Relaxed structures from a DFT study of the coincidence interface of C54 TiSi2(001) with N-terminated wurtzite AlN(000-1)

They can include metastable forms and reference structures, such as a clean host or a free molecule. Learned potentials proposed many of the starting structures, and made any amorphous part.

A slab (Al36N36Si36Ti18), relaxed in r2SCAN with the first 18 atoms held:
126
Lattice="9.5153 0 0 4.7153 8.2648 0 0 0 29.0267" pbc="T T F"
N 3.162 1.837 22.437
N 6.334 1.837 22.437
N 9.506 1.837 22.437
N 4.734 4.592 22.437
N 7.906 4.592 22.437
N 11.078 4.592 22.437
N 6.306 7.346 22.437
N 9.478 7.346 22.437
N 12.649 7.346 22.437
Al 0 0 23.027
Al 3.172 0 23.027
Al 6.344 0 23.027
Al 1.572 2.755 23.027
Al 4.744 2.755 23.027
Al 7.915 2.755 23.027
Al 3.144 5.51 23.027
Al 6.315 5.51 23.027
Al 9.487 5.51 23.027
Si 0.573 0.588 4.989
Si 5.24 0.946 4.975
Si 2.841 1.853 4.994
Si 7.502 2.267 5.048
Ti 10.04 3.424 5.033
Si 7.633 4.729 5.029
Si 12.339 5.165 5.026
Si 9.966 6.072 4.957
Si 5.142 6.371 5.034
Ti 7.653 7.531 5.039
Ti 5.121 3.584 5.067
Ti 12.282 7.753 5.065
Ti 2.861 3.5 7.019
Si 5.209 2.071 7.129
Si 9.92 4.902 7.097
Ti 9.957 7.626 7.072
Si 2.883 0.735 7.181
Si 7.661 0.803 7.216
Si 9.955 2.069 7.15
Si 5.244 4.971 7.21
Si 7.517 6.201 7.194
Si 12.32 6.27 7.195
Ti 7.534 3.53 7.297
Ti 5.208 7.638 7.258
Si 11.154 4.298 9.082
Si 4.205 2.874 9.18
Si 8.745 8.246 9.235
Ti 1.673 1.538 9.331
Si 8.718 2.664 9.26
Ti 8.827 5.521 9.349
Si 11.176 7.037 9.272
Ti 6.406 1.468 9.391
Ti 3.974 5.545 9.434
Si 6.447 6.819 9.411
Si 13.525 8.234 9.394
Si 6.333 4.305 9.61
Si 2.93 3.566 11.009
Si 9.857 3.569 11.026
Si 1.72 0.057 11.3
Ti 4.077 1.377 11.329
Ti 11.133 5.636 11.449
Si 8.909 6.997 11.429
Si 11.149 8.224 11.438
Ti 8.768 1.37 11.488
Si 6.373 2.895 11.673
Si 13.435 6.982 11.718
Ti 6.306 5.828 12.692
Ti 1.658 2.43 12.902
Si 8.194 3.138 13.242
Si 4.415 2.966 13.267
Si 3.338 5.146 13.282
Si 9.236 5.369 13.266
Si 0.445 0 13.379
Ti 7.746 8.09 13.365
N 7.913 2.812 15.024
N 6.312 5.517 15.05
N 1.571 2.736 15.055
N 4.761 2.779 15.053
N 3.161 5.484 15.073
N 9.476 5.514 15.09
N 14.208 8.261 15.143
N 7.923 8.252 15.307
N 11.063 8.264 15.272
Al 3.154 1.849 15.636
Al 6.342 1.798 15.565
Al 9.502 1.853 15.599
Al 4.787 4.614 15.625
Al 7.853 4.637 15.634
Al 11.072 4.558 15.584
Al 6.296 7.296 15.649
Al 12.601 7.353 15.605
Al 9.547 7.355 15.689
N 9.492 1.844 17.517
N 3.17 1.863 17.547
N 6.338 1.881 17.514
N 4.739 4.592 17.536
N 7.902 4.597 17.541
N 11.074 4.591 17.509
N 12.675 7.318 17.541
N 6.291 7.337 17.564
N 9.476 7.314 17.596
Al 3.175 0 18.034
Al 6.361 0.009 17.984
Al 4.758 2.766 18.077
Al 7.911 2.766 18.073
Al 11.085 2.761 18.058
Al 3.148 5.506 18.068
Al 6.314 5.513 18.086
Al 9.493 5.501 18.087
Al 14.227 8.263 18.064
N 3.174 0.008 19.973
N 6.355 0.011 19.953
N 9.519 0.009 19.984
N 4.751 2.76 19.99
N 7.922 2.76 19.986
N 11.088 2.759 19.977
N 3.146 5.506 19.985
N 6.32 5.511 19.996
N 9.494 5.501 19.996
Al 3.164 1.835 20.5
Al 6.338 1.831 20.501
Al 9.507 1.838 20.509
Al 4.734 4.592 20.514
Al 7.908 4.591 20.516
Al 11.08 4.589 20.515
Al 6.31 7.354 20.501
Al 9.486 7.355 20.481
Al 12.645 7.352 20.493

A slab (Al36N36Si38Ti19), relaxed in r2SCAN with the first 18 atoms held:
129
Lattice="9.5153 0 0 4.7153 8.2648 0 0 0 29.0267" pbc="T T F"
N 3.162 1.837 22.437
N 6.334 1.837 22.437
N 9.506 1.837 22.437
N 4.734 4.592 22.437
N 7.906 4.592 22.437
N 11.078 4.592 22.437
N 6.306 7.346 22.437
N 9.478 7.346 22.437
N 12.649 7.346 22.437
Al 0 0 23.027
Al 3.172 0 23.027
Al 6.344 0 23.027
Al 1.572 2.755 23.027
Al 4.744 2.755 23.027
Al 7.915 2.755 23.027
Al 3.144 5.51 23.027
Al 6.315 5.51 23.027
Al 9.487 5.51 23.027
Si 1.077 0.879 4.61
Si 5.764 1.246 4.593
Si 3.358 2.143 4.645
Si 8.052 2.573 4.621
Ti 5.667 3.878 4.635
Si 3.343 5.397 4.629
Si 10.465 6.297 4.642
Si 5.643 6.679 4.616
Ti 12.779 8.002 4.64
Ti 10.566 3.689 4.689
Si 8.177 5.035 4.669
Ti 8.161 7.809 4.698
Si 5.696 2.418 6.724
Ti 3.347 3.786 6.688
Ti 10.466 7.922 6.696
Si 3.395 1.025 6.81
Si 8.198 1.082 6.757
Si 10.468 2.325 6.821
Si 5.763 5.236 6.768
Si 10.49 5.169 6.8
Si 8.062 6.474 6.846
Si 12.83 6.544 6.775
Ti 8.117 3.769 6.902
Ti 5.721 7.913 6.867
Ti 6.952 1.774 8.843
Si 4.582 0.34 8.889
Si 4.635 3.128 8.857
Si 11.588 4.443 8.876
Ti 4.503 5.795 8.943
Si 11.655 7.203 8.856
Si 9.253 0.307 9.01
Ti 2.214 1.784 8.992
Si 9.427 3.051 9.033
Si 6.792 4.51 8.963
Ti 9.302 5.792 9.027
Si 6.932 7.266 9.006
Si 6.875 0.326 10.81
Si 3.257 3.781 10.838
Si 7.226 3.21 10.951
Si 4.583 7.128 11.049
Si 2.049 0.375 11.073
Ti 4.533 1.663 11.087
Ti 11.541 5.935 11.148
Si 9.344 7.39 11.053
Ti 7.159 5.89 11.166
Si 9.518 4.224 11.322
Ti 9.137 1.531 11.36
Si 5.413 4.058 12.084
Ti 1.797 2.509 12.697
Si 9.445 5.955 13.107
Ti 11.067 8.123 13.129
Ti 7.94 8.059 13.157
Si 7.569 2.269 13.288
Si 5.908 6.108 13.305
Si 12.902 6.081 13.285
Si 5.112 2.215 13.44
Si 14.174 8.225 13.43
N 1.623 2.759 14.894
N 7.918 2.755 15.038
N 9.481 5.479 14.967
N 3.183 5.523 15.069
N 6.262 5.56 15.063
N 4.778 2.691 15.163
N 7.874 8.262 15.188
N 9.507 0.084 15.263
N 11.078 8.221 15.262
Al 7.882 4.606 15.518
Al 11.091 4.57 15.493
Al 3.133 1.829 15.606
Al 9.563 1.928 15.59
Al 4.735 4.559 15.602
Al 9.477 7.334 15.598
Al 6.378 1.768 15.701
Al 6.298 7.394 15.682
Al 12.652 7.356 15.686
N 3.15 1.849 17.529
N 9.518 1.884 17.519
N 4.734 4.576 17.513
N 7.895 4.597 17.457
N 11.079 4.591 17.451
N 9.466 7.319 17.536
N 6.353 1.838 17.583
N 6.297 7.343 17.573
N 12.665 7.329 17.586
Al 9.488 5.498 18.039
Al 9.518 0.027 18.064
Al 4.745 2.75 18.07
Al 7.929 2.779 18.072
Al 11.096 2.779 18.068
Al 3.145 5.496 18.059
Al 6.315 5.506 18.061
Al 11.058 8.242 18.056
Al 7.893 8.264 18.053
N 3.179 0.006 19.976
N 9.521 0.018 19.981
N 1.58 2.767 19.979
N 4.747 2.756 19.981
N 7.925 2.768 19.981
N 3.146 5.5 19.975
N 6.321 5.505 19.974
N 9.492 5.5 19.962
N 11.06 8.261 19.979
Al 3.165 1.837 20.511
Al 6.338 1.833 20.503
Al 9.51 1.846 20.515
Al 4.735 4.588 20.514
Al 7.909 4.594 20.519
Al 11.078 4.593 20.519
Al 9.478 7.343 20.502
Al 12.652 7.347 20.499
Al 6.308 7.351 20.501

A slab (Al36N36Si38Ti19), relaxed in r2SCAN with the first 18 atoms held:
129
Lattice="9.5153 0 0 4.7153 8.2648 0 0 0 29.0267" pbc="T T F"
N 3.162 1.837 22.437
N 6.334 1.837 22.437
N 9.506 1.837 22.437
N 4.734 4.592 22.437
N 7.906 4.592 22.437
N 11.078 4.592 22.437
N 6.306 7.346 22.437
N 9.478 7.346 22.437
N 12.649 7.346 22.437
Al 0 0 23.027
Al 3.172 0 23.027
Al 6.344 0 23.027
Al 1.572 2.755 23.027
Al 4.744 2.755 23.027
Al 7.915 2.755 23.027
Al 3.144 5.51 23.027
Al 6.315 5.51 23.027
Al 9.487 5.51 23.027
Si 1.147 1.162 4.637
Ti 8.144 0.033 4.731
Si 5.846 1.586 4.694
Si 3.422 2.456 4.662
Si 8.14 2.847 4.661
Ti 10.65 3.991 4.708
Ti 5.758 4.177 4.712
Si 8.259 5.324 4.678
Si 3.442 5.703 4.697
Si 10.55 6.59 4.675
Si 5.736 6.948 4.667
Ti 8.245 8.112 4.706
Ti 3.434 4.077 6.734
Ti 10.564 8.211 6.727
Si 3.497 1.303 6.806
Si 8.252 1.398 6.838
Si 10.539 2.641 6.824
Si 5.778 2.73 6.841
Si 10.583 5.455 6.827
Si 8.157 6.765 6.843
Ti 8.198 4.074 6.911
Si 5.86 5.522 6.85
Si 12.918 6.836 6.852
Ti 5.801 8.212 6.891
Si 4.676 0.635 8.926
Ti 2.272 2.009 8.924
Si 4.644 3.477 8.943
Si 11.759 4.798 8.918
Si 11.738 7.549 8.929
Si 9.369 0.633 9.008
Ti 7.03 2.087 8.986
Si 9.47 3.372 9.038
Si 6.935 4.761 9.021
Ti 9.378 6.104 9.03
Ti 4.632 6.158 9.014
Si 7.034 7.518 8.984
Si 2.388 3.579 10.919
Si 2.253 0.61 11.047
Si 7.014 0.61 10.967
Ti 4.617 2.039 11.048
Ti 7.165 6.155 11.144
Si 4.508 7.575 11.098
Si 9.394 7.654 11.071
Ti 9.351 1.91 11.25
Si 7.078 3.513 11.222
Si 9.428 4.596 11.239
Ti 11.675 6.193 11.162
Si 4.785 4.717 11.307
Ti 1.987 2.372 13.029
Si 9.455 6.073 13.127
Ti 6.154 0.005 13.178
Si 7.478 2.209 13.218
Si 3.508 5.953 13.247
Ti 7.969 8.22 13.249
Si 0.518 0.165 13.322
Si 5.942 6.084 13.305
Si 4.651 2.098 13.493
N 1.595 2.786 15.038
N 7.878 2.77 14.981
N 3.195 5.531 15.028
N 9.484 5.485 14.957
N 6.264 5.551 15.047
N 9.522 0.079 15.145
N 4.763 2.751 15.19
N 7.879 8.198 15.341
N 11.097 8.21 15.265
Al 7.888 4.604 15.504
Al 11.082 4.599 15.526
Al 3.127 1.796 15.629
Al 6.352 1.784 15.643
Al 9.51 1.92 15.577
Al 4.735 4.577 15.629
Al 9.491 7.318 15.635
Al 6.286 7.373 15.711
Al 12.683 7.375 15.667
N 9.495 1.871 17.509
N 4.732 4.588 17.529
N 7.895 4.598 17.453
N 11.083 4.611 17.469
N 3.151 1.849 17.555
N 6.345 1.842 17.555
N 6.272 7.333 17.596
N 9.489 7.309 17.568
N 12.682 7.334 17.564
Al 11.089 2.778 18.047
Al 7.895 8.257 18.027
Al 11.068 8.252 18.044
Al 9.515 0.029 18.087
Al 4.743 2.75 18.064
Al 7.914 2.776 18.063
Al 3.147 5.508 18.074
Al 6.315 5.502 18.077
Al 9.488 5.496 18.056
N 3.178 0.002 19.969
N 6.352 0.001 19.975
N 9.518 0.02 19.994
N 4.749 2.758 19.981
N 7.92 2.768 19.976
N 11.088 2.768 19.97
N 3.146 5.507 19.984
N 6.323 5.503 19.985
N 9.489 5.496 19.974
Al 3.161 1.834 20.496
Al 6.336 1.834 20.502
Al 9.508 1.85 20.513
Al 4.735 4.586 20.514
Al 7.908 4.591 20.522
Al 11.077 4.591 20.517
Al 9.478 7.346 20.492
Al 6.311 7.352 20.499
Al 12.65 7.351 20.508

A slab (Al36N36Si40Ti20), relaxed in r2SCAN with the first 18 atoms held:
132
Lattice="9.5153 0 0 4.7153 8.2648 0 0 0 29.0267" pbc="T T F"
N 3.162 1.837 22.437
N 6.334 1.837 22.437
N 9.506 1.837 22.437
N 4.734 4.592 22.437
N 7.906 4.592 22.437
N 11.078 4.592 22.437
N 6.306 7.346 22.437
N 9.478 7.346 22.437
N 12.649 7.346 22.437
Al 0 0 23.027
Al 3.172 0 23.027
Al 6.344 0 23.027
Al 1.572 2.755 23.027
Al 4.744 2.755 23.027
Al 7.915 2.755 23.027
Al 3.144 5.51 23.027
Al 6.315 5.51 23.027
Al 9.487 5.51 23.027
Si 7.963 2.803 4.141
Si 3.28 5.606 4.135
Ti 8.049 0.189 4.185
Ti 3.147 0.378 4.22
Si 5.656 1.526 4.169
Si 10.368 1.904 4.192
Si 3.153 3.139 4.186
Ti 5.658 4.314 4.185
Ti 10.279 4.506 4.225
Si 7.963 6.043 4.206
Si 5.547 6.94 4.151
Si 10.248 7.328 4.153
Ti 0.847 0.283 6.243
Ti 7.972 4.399 6.232
Si 7.999 1.658 6.282
Si 5.538 2.973 6.319
Si 10.322 3.031 6.338
Si 5.623 5.772 6.283
Si 10.377 5.863 6.331
Si 12.653 7.105 6.295
Si 7.903 7.181 6.339
Ti 5.595 0.287 6.415
Si 3.269 1.727 6.365
Ti 3.205 4.41 6.409
Si 9.125 1.011 8.402
Si 6.742 5.059 8.409
Ti 4.399 6.458 8.388
Ti 6.777 2.306 8.45
Ti 2.023 2.351 8.516
Si 9.184 3.743 8.453
Si 11.458 5.079 8.51
Ti 9.14 6.53 8.464
Si 6.804 7.926 8.456
Si 11.583 7.859 8.521
Si 4.366 0.938 8.596
Si 4.45 3.718 8.554
Si 4.634 7.965 10.345
Si 8.909 5.118 10.449
Si 6.963 3.684 10.506
Si 4.235 5.251 10.544
Si 6.638 0.967 10.596
Si 2.231 3.664 10.637
Ti 6.725 6.47 10.576
Ti 11.467 6.442 10.657
Si 2.011 0.945 10.808
Ti 4.411 2.329 10.762
Ti 9.194 2.376 10.754
Si 9.107 7.809 10.772
Si 5.612 4.302 12.236
Si 10.199 4.468 12.211
Si 12.851 7.92 12.235
Ti 5.853 0.209 12.926
Ti 3.166 4.91 12.856
Ti 3.149 0.074 13.03
Si 7.677 2.326 13.096
Ti 1.747 2.453 13.109
Si 0.555 0.074 13.383
Si 4.344 2.398 13.399
Si 6.771 5.983 13.354
Si 9.181 6.1 13.44
N 3.159 5.476 14.937
N 7.928 2.737 14.981
N 6.331 0 15.093
N 11.052 2.738 15.124
N 6.357 5.552 15.103
N 4.754 8.248 15.143
N 4.746 2.753 15.159
N 9.485 5.566 15.174
N 3.166 0 15.29
Al 12.618 7.315 15.514
Al 6.347 1.806 15.577
Al 9.491 1.839 15.627
Al 4.732 4.61 15.565
Al 7.928 4.561 15.604
Al 11.091 4.588 15.551
Al 3.121 1.816 15.661
Al 6.345 7.361 15.739
Al 9.488 7.418 15.694
N 6.344 1.843 17.517
N 9.487 1.834 17.538
N 4.742 4.603 17.496
N 7.905 4.573 17.519
N 11.083 4.598 17.497
N 12.651 7.331 17.481
N 3.155 1.858 17.578
N 6.295 7.334 17.616
N 9.489 7.354 17.601
Al 4.752 2.766 18.048
Al 3.148 5.513 18.042
Al 3.179 0.014 18.073
Al 6.367 0.003 18.051
Al 7.91 2.752 18.08
Al 11.081 2.771 18.056
Al 6.318 5.496 18.081
Al 9.499 5.51 18.051
Al 14.211 8.257 18.068
N 3.176 0.008 19.995
N 6.361 0.007 19.979
N 9.51 0.004 19.985
N 4.754 2.764 19.974
N 7.919 2.759 19.989
N 11.083 2.764 19.98
N 3.15 5.512 19.969
N 6.322 5.502 19.99
N 9.492 5.505 19.976
Al 3.163 1.843 20.497
Al 6.335 1.837 20.508
Al 9.506 1.838 20.509
Al 4.735 4.591 20.51
Al 7.912 4.591 20.514
Al 11.079 4.594 20.506
Al 6.307 7.348 20.498
Al 9.483 7.349 20.491
Al 12.65 7.345 20.511

A slab (Al36N36Si40Ti20), relaxed in r2SCAN with the first 18 atoms held:
132
Lattice="9.5153 0 0 4.7153 8.2648 0 0 0 29.0267" pbc="T T F"
N 3.162 1.837 22.437
N 6.334 1.837 22.437
N 9.506 1.837 22.437
N 4.734 4.592 22.437
N 7.906 4.592 22.437
N 11.078 4.592 22.437
N 6.306 7.346 22.437
N 9.478 7.346 22.437
N 12.649 7.346 22.437
Al 0 0 23.027
Al 3.172 0 23.027
Al 6.344 0 23.027
Al 1.572 2.755 23.027
Al 4.744 2.755 23.027
Al 7.915 2.755 23.027
Al 3.144 5.51 23.027
Al 6.315 5.51 23.027
Al 9.487 5.51 23.027
Ti 8.083 0.469 4.128
Si 5.689 1.826 4.117
Si 10.409 2.18 4.132
Si 8.004 3.07 4.094
Si 3.193 3.429 4.121
Ti 5.698 4.612 4.125
Si 12.835 5.918 4.08
Si 8.004 6.352 4.148
Si 5.589 7.242 4.09
Si 10.289 7.602 4.098
Ti 3.195 0.675 4.159
Ti 10.319 4.79 4.157
Ti 8.016 4.694 6.141
Ti 0.897 0.574 6.182
Si 8.036 1.934 6.236
Si 5.636 6.078 6.225
Si 3.321 2.016 6.317
Si 5.58 3.267 6.269
Si 10.379 3.321 6.273
Ti 3.249 4.701 6.335
Si 10.42 6.145 6.267
Si 12.697 7.398 6.256
Si 7.944 7.48 6.29
Ti 5.632 0.574 6.351
Si 9.179 1.268 8.344
Si 6.787 5.399 8.288
Ti 6.829 2.607 8.388
Si 9.22 4.058 8.354
Si 11.522 5.345 8.441
Ti 4.426 6.727 8.373
Ti 9.193 6.802 8.41
Si 6.838 8.217 8.416
Ti 2.057 2.62 8.462
Si 4.494 4.02 8.496
Si 11.61 8.162 8.469
Si 4.423 1.215 8.555
Si 6.748 4.132 10.387
Si 8.899 5.355 10.397
Si 14.009 8.246 10.395
Ti 6.752 6.767 10.504
Si 6.887 1.245 10.58
Ti 9.224 2.693 10.553
Si 2.35 3.922 10.572
Si 4.479 5.409 10.596
Ti 11.527 6.705 10.551
Ti 4.538 2.603 10.717
Si 9.19 8.033 10.732
Si 1.946 1.185 10.772
Si 10.29 4.715 12.114
Si 12.911 7.575 12.361
Si 6.303 3.343 12.509
Ti 5.903 0.399 12.87
Ti 3.228 4.999 12.855
Ti 3.12 0.139 12.964
Ti 1.674 2.586 13.042
Si 8.185 2.148 13.196
Si 6.655 5.694 13.23
Si 0.481 0.216 13.404
Si 4.244 2.481 13.406
Si 9.044 6.107 13.406
N 6.33 0.036 15.038
N 7.99 2.695 15.047
N 3.162 5.473 14.964
N 11.05 2.762 15.127
N 6.331 5.515 15.083
N 9.462 5.587 15.132
N 3.14 0.004 15.213
N 4.724 2.744 15.185
N 4.77 8.25 15.174
Al 11.078 4.608 15.537
Al 12.619 7.326 15.496
Al 6.354 1.821 15.598
Al 4.718 4.601 15.597
Al 7.927 4.555 15.587
Al 9.478 7.441 15.643
Al 3.096 1.815 15.661
Al 9.54 1.832 15.695
Al 6.346 7.325 15.701
N 6.346 1.846 17.525
N 4.736 4.601 17.517
N 7.906 4.572 17.51
N 11.073 4.606 17.493
N 12.644 7.339 17.474
N 3.147 1.847 17.578
N 9.504 1.829 17.583
N 6.303 7.322 17.594
N 9.485 7.365 17.565
Al 6.362 0.003 18.049
Al 4.746 2.76 18.049
Al 9.493 5.52 18.039
Al 12.654 5.52 18.037
Al 3.175 0.007 18.073
Al 7.917 2.753 18.083
Al 11.087 2.78 18.069
Al 6.321 5.491 18.079
Al 4.703 8.245 18.066
N 3.175 0.005 19.994
N 6.357 0.006 19.976
N 4.752 2.76 19.976
N 7.919 2.76 19.992
N 11.088 2.769 19.988
N 3.147 5.514 19.967
N 6.323 5.5 19.99
N 9.489 5.511 19.97
N 4.713 8.261 19.985
Al 3.163 1.842 20.499
Al 6.334 1.838 20.507
Al 9.508 1.835 20.503
Al 4.732 4.59 20.505
Al 7.912 4.592 20.513
Al 11.077 4.599 20.506
Al 6.307 7.344 20.501
Al 9.482 7.349 20.495
Al 12.649 7.345 20.51

A periodic cell (Al36N36Si54Ti27), relaxed in r2SCAN with the first 30 atoms held:
153
Lattice="9.5153 0 0 4.7153 8.2648 0 0.8578 1.5843 25.1035" pbc="T T T"
Si 2.446 2.543 0.908
Si 4.917 3.935 1.194
Si 9.428 3.911 1.199
Si 7.139 7.921 1.189
Ti 4.92 1.101 1.271
Ti 9.587 1.114 1.326
Si 7.243 2.373 1.303
Ti 7.206 5.279 1.333
Ti 11.971 5.313 1.318
Si 4.739 6.704 1.334
Si 9.746 6.727 1.306
Si 12.027 7.992 1.442
N 3.264 2.288 23.18
N 4.846 5.055 23.175
N 11.171 5.067 23.159
N 8.016 5.071 23.254
N 6.41 7.801 23.309
N 9.573 7.799 23.272
N 6.425 2.31 23.391
N 9.617 2.317 23.384
N 12.746 7.788 23.403
Al 4.761 3.267 23.826
Al 11.278 3.281 23.809
Al 6.401 5.943 23.828
Al 12.765 5.861 23.813
Al 9.617 5.959 23.786
Al 7.999 8.756 23.837
Al 8.016 3.275 23.919
Al 11.121 8.715 23.935
Al 14.354 8.726 23.972
Si 3.616 1.797 3.34
Ti 10.815 3.186 3.287
Si 6.07 0.445 3.445
Si 1.367 0.456 3.4
Si 8.416 1.794 3.448
Ti 6.047 3.193 3.4
Si 3.705 4.583 3.395
Si 8.468 4.584 3.408
Si 5.985 5.929 3.43
Si 10.764 5.924 3.439
Ti 8.397 7.316 3.387
Ti 13.172 7.316 3.539
Si 3.721 0.469 5.517
Si 1.261 1.816 5.511
Ti 3.678 3.174 5.53
Si 10.84 4.543 5.514
Si 8.373 5.937 5.543
Si 8.464 0.47 5.594
Si 6.024 1.802 5.556
Ti 8.423 3.201 5.561
Si 6.076 4.58 5.556
Si 3.627 5.887 5.589
Ti 6.022 7.331 5.551
Ti 10.793 7.312 5.565
Ti 2.491 1.122 7.662
Ti 7.243 1.127 7.694
Si 4.886 2.511 7.679
Si 9.655 2.501 7.673
Si 2.452 3.851 7.655
Si 7.208 3.874 7.685
Ti 9.611 5.244 7.651
Ti 4.852 5.252 7.703
Si 7.25 6.66 7.684
Si 12.009 6.651 7.686
Si 4.804 8.004 7.687
Si 9.545 7.992 7.662
Ti 4.896 1.085 9.809
Ti 9.677 1.12 9.835
Si 2.534 2.516 9.794
Si 7.247 2.521 9.807
Si 4.855 3.85 9.82
Si 9.612 3.882 9.796
Ti 12.021 5.249 9.776
Ti 7.202 5.28 9.82
Si 9.618 6.638 9.776
Si 4.852 6.706 9.821
Si 7.18 7.988 9.825
Si 11.967 7.99 9.854
Si 8.412 1.86 11.825
Si 10.813 5.924 11.836
Si 3.711 1.876 11.851
Ti 10.793 3.152 11.948
Si 3.783 4.645 11.925
Si 8.496 4.614 11.884
Ti 6.108 3.214 12.004
Si 5.937 6.073 11.959
Ti 8.325 7.26 12.006
Si 10.699 8.5 11.982
Ti 13.1 7.376 12.126
Si 6.045 8.592 12.159
Ti 4.148 3.192 13.916
Si 6.933 0.992 13.989
Ti 8.315 3.225 13.99
Si 7.003 5.449 13.995
Ti 9.637 5.671 13.974
Si 8.093 8.916 14.006
Si 14.077 9.079 14.039
Si 12.408 5.635 14.142
Si 11.186 3.57 14.373
N 6.432 5.92 15.767
N 14.357 8.71 15.839
N 11.193 8.769 15.769
N 4.802 3.213 15.921
N 12.769 5.985 15.941
N 7.978 8.705 15.854
N 8.045 3.195 16.049
N 9.611 6.015 16.016
N 11.157 3.216 16.141
Al 6.419 2.339 16.431
Al 4.847 5.036 16.417
Al 8.042 5.036 16.446
Al 6.408 7.744 16.368
Al 9.61 7.831 16.408
Al 12.754 7.817 16.416
Al 3.26 2.278 16.492
Al 9.58 2.259 16.542
Al 11.161 5.102 16.549
N 6.428 2.289 18.348
N 4.846 5.062 18.335
N 6.399 7.794 18.293
N 9.598 7.85 18.325
N 12.749 7.83 18.323
N 3.262 2.276 18.385
N 9.6 2.26 18.42
N 8.001 5.058 18.365
N 11.188 5.068 18.426
Al 4.856 3.212 18.891
Al 8.009 3.21 18.915
Al 11.183 3.205 18.914
Al 6.427 5.976 18.904
Al 9.58 6.002 18.885
Al 12.78 5.998 18.904
Al 7.987 8.71 18.901
Al 11.172 8.746 18.937
Al 14.336 8.708 18.949
N 4.865 3.214 20.793
N 8.018 3.212 20.845
N 11.18 3.211 20.807
N 6.427 5.988 20.796
N 9.582 5.995 20.783
N 12.778 6.004 20.796
N 7.985 8.708 20.797
N 11.179 8.736 20.855
N 14.333 8.72 20.862
Al 3.266 2.292 21.312
Al 4.845 5.058 21.314
Al 11.177 5.066 21.285
Al 6.435 2.308 21.425
Al 9.611 2.302 21.422
Al 8.011 5.064 21.35
Al 6.411 7.803 21.405
Al 9.577 7.81 21.371
Al 12.756 7.804 21.447

A periodic cell (Al36N36Si54Ti27), relaxed in r2SCAN with the first 30 atoms held:
153
Lattice="9.5153 0 0 4.7153 8.2648 0 0.8578 1.5843 25.1035" pbc="T T T"
Si 2.446 2.543 0.908
Si 4.917 3.935 1.194
Si 9.428 3.911 1.199
Si 7.139 7.921 1.189
Ti 4.92 1.101 1.271
Ti 9.587 1.114 1.326
Si 7.243 2.373 1.303
Ti 7.206 5.279 1.333
Ti 11.971 5.313 1.318
Si 4.739 6.704 1.334
Si 9.746 6.727 1.306
Si 12.027 7.992 1.442
N 3.264 2.288 23.18
N 4.846 5.055 23.175
N 11.171 5.067 23.159
N 8.016 5.071 23.254
N 6.41 7.801 23.309
N 9.573 7.799 23.272
N 6.425 2.31 23.391
N 9.617 2.317 23.384
N 12.746 7.788 23.403
Al 4.761 3.267 23.826
Al 11.278 3.281 23.809
Al 6.401 5.943 23.828
Al 12.765 5.861 23.813
Al 9.617 5.959 23.786
Al 7.999 8.756 23.837
Al 8.016 3.275 23.919
Al 11.121 8.715 23.935
Al 14.354 8.726 23.972
Si 3.589 1.797 3.332
Ti 10.79 3.184 3.283
Si 6.048 0.442 3.447
Si 1.342 0.455 3.402
Si 8.394 1.79 3.444
Ti 6.021 3.188 3.399
Si 3.678 4.582 3.404
Si 8.445 4.583 3.408
Si 5.96 5.923 3.424
Si 10.741 5.919 3.437
Ti 8.372 7.314 3.383
Ti 13.15 7.314 3.54
Si 3.637 0.468 5.517
Si 1.181 1.82 5.498
Ti 3.599 3.171 5.532
Si 10.769 4.54 5.516
Si 8.289 5.939 5.536
Ti 5.94 7.332 5.543
Si 8.379 0.472 5.597
Si 5.942 1.801 5.562
Ti 8.339 3.205 5.554
Si 5.992 4.583 5.559
Si 3.546 5.883 5.592
Ti 10.709 7.315 5.561
Ti 9.514 5.255 7.634
Ti 2.389 1.129 7.655
Ti 7.15 1.136 7.711
Si 4.79 2.505 7.698
Si 9.557 2.502 7.656
Si 2.351 3.819 7.667
Si 7.106 3.873 7.681
Ti 4.756 5.243 7.715
Si 7.152 6.677 7.677
Si 11.915 6.675 7.672
Si 4.713 7.999 7.68
Si 9.452 8.019 7.665
Si 9.487 3.89 9.745
Ti 11.873 5.28 9.715
Si 9.452 6.662 9.748
Ti 9.502 1.12 9.8
Si 7.088 2.537 9.831
Ti 7.055 5.289 9.807
Si 4.699 6.711 9.822
Si 7.042 8.035 9.829
Ti 4.731 1.095 9.858
Si 2.427 2.476 9.877
Si 4.693 3.808 9.881
Si 11.789 8.01 9.91
Si 10.655 5.957 11.726
Si 8.249 1.829 11.813
Si 3.538 4.634 11.834
Ti 10.536 3.221 11.931
Si 8.359 4.6 11.867
Si 5.785 6.051 11.951
Ti 8.174 7.182 11.987
Si 5.93 8.687 12.045
Ti 6.025 3.315 12.112
Si 10.413 8.615 12.136
Ti 12.973 7.329 12.159
Ti 3.455 2.035 12.389
Ti 9.662 5.687 13.913
Si 6.963 0.924 14.012
Ti 8.246 3.189 13.987
Si 7.003 5.475 13.962
Si 14.051 9.064 14.009
Si 8.368 8.476 14.075
Si 1.995 3.535 14.19
Si 4.545 3.539 14.197
Si 3.241 5.643 14.215
N 6.505 5.921 15.776
N 11.264 8.743 15.812
N 14.433 8.699 15.811
N 8.113 8.655 15.858
N 1.781 3.174 15.984
N 4.901 3.204 15.968
N 8.123 3.185 16.036
N 9.715 5.952 15.988
N 12.846 5.986 16.024
Al 8.115 5.027 16.426
Al 6.48 7.739 16.361
Al 9.725 7.759 16.446
Al 12.835 7.817 16.442
Al 3.349 2.235 16.474
Al 6.525 2.299 16.456
Al 9.692 2.258 16.473
Al 11.256 5.04 16.515
Al 4.935 5.06 16.462
N 6.462 7.787 18.283
N 9.667 7.814 18.344
N 12.813 7.825 18.341
N 3.328 2.254 18.362
N 6.491 2.275 18.357
N 9.679 2.259 18.369
N 4.914 5.047 18.359
N 8.059 5.047 18.351
N 11.249 5.026 18.402
Al 4.915 3.197 18.904
Al 8.079 3.201 18.902
Al 11.247 3.183 18.918
Al 6.49 5.968 18.91
Al 9.643 5.966 18.887
Al 12.83 5.982 18.899
Al 8.049 8.689 18.903
Al 14.399 8.71 18.94
Al 11.232 8.73 18.952
N 4.897 3.203 20.797
N 8.057 3.203 20.834
N 11.216 3.198 20.804
N 6.463 5.983 20.797
N 9.617 5.98 20.781
N 12.806 5.995 20.791
N 8.02 8.7 20.794
N 11.211 8.728 20.862
N 14.369 8.719 20.854
Al 3.297 2.281 21.319
Al 4.873 5.053 21.314
Al 11.209 5.055 21.291
Al 6.468 2.301 21.43
Al 9.642 2.295 21.429
Al 8.043 5.054 21.354
Al 6.44 7.799 21.408
Al 9.608 7.798 21.373
Al 12.787 7.798 21.448
